Relaxed point defects in Zn2TaN3 (Cmc21)

Each is one defect in a periodic cell, named by the atoms that it adds and removes. Nearby atoms may have rearranged, and its site needn't be the most stable one. Unless it was free, the lattice is the bulk crystal's, which may come from another functional.

N in place of one Ta atom (N37Ta11Zn24, charge +2, atomic moments summing to 1.6 μB), loosely relaxed in r2SCAN:
72
Lattice="-9.7976 0 0 -4.8988 8.5999 0 0 0 -10.7524" pbc="T T T"
Zn -11.475 6.657 -10.751
Zn -8.207 0.987 -10.692
Zn -1.597 0.989 -10.69
Ta -9.797 3.754 -10.735
Zn -8.116 6.657 -10.749
N -4.922 0.886 -8.794
N -4.896 6.624 -8.825
N -9.796 3.427 -8.706
N -6.467 3.838 -8.726
N -3.326 3.838 -8.727
N -11.396 6.744 -8.711
N -8.198 6.723 -8.706
N -8.603 1.169 -8.614
N -1.203 1.168 -8.616
N -9.796 1.844 -8.137
Zn -11.47 4.789 -8.076
Zn -8.141 4.773 -8.079
Ta -4.896 4.758 -8.114
Ta -9.793 7.633 -8.107
Zn -6.505 7.715 -8.05
Zn -6.734 1.998 -8.024
Zn -3.047 2.009 -8.016
Zn -13.091 7.717 -8.047
N -9.796 1.954 -6.621
N -11.355 4.778 -6.062
N -8.243 4.764 -6.064
N -4.893 4.84 -6.132
N -9.794 7.726 -6.116
N -6.493 1.901 -6.043
N -3.318 1.899 -6.046
N -13.135 7.608 -6.045
N -6.463 7.611 -6.042
Ta -9.803 3.761 -5.617
Zn -8.174 0.927 -5.492
Zn -1.643 0.923 -5.485
Ta -4.906 0.986 -5.436
Zn -11.478 6.665 -5.355
Zn -8.119 6.657 -5.36
Ta -4.904 6.694 -5.417
Zn -6.595 3.795 -5.346
Zn -3.205 3.8 -5.344
N -9.802 3.693 -3.621
N -4.9 0.879 -3.453
N -8.241 0.959 -3.439
N -1.554 0.966 -3.441
N -4.901 6.606 -3.428
N -6.472 3.828 -3.33
N -3.318 3.823 -3.324
N -11.364 6.69 -3.33
N -8.222 6.68 -3.328
Ta -9.792 1.888 -2.815
Zn -6.606 1.91 -2.681
Zn -3.188 1.911 -2.676
Ta -4.891 4.749 -2.726
Zn -11.44 4.768 -2.679
Zn -8.146 4.766 -2.677
Ta -9.789 7.619 -2.734
Zn -13.015 7.684 -2.68
Zn -6.574 7.684 -2.682
N -9.796 1.995 -0.821
N -4.895 4.867 -0.743
N -9.793 7.718 -0.746
N -6.498 1.877 -0.628
N -3.306 1.871 -0.624
N -11.332 4.732 -0.613
N -8.257 4.725 -0.624
N -13.122 7.678 -0.63
N -6.47 7.685 -0.627
Ta -4.9 6.732 -0.056
Ta -4.906 0.971 -0.024
Zn -6.58 3.791 0.001
Zn -3.215 3.793 -0.002
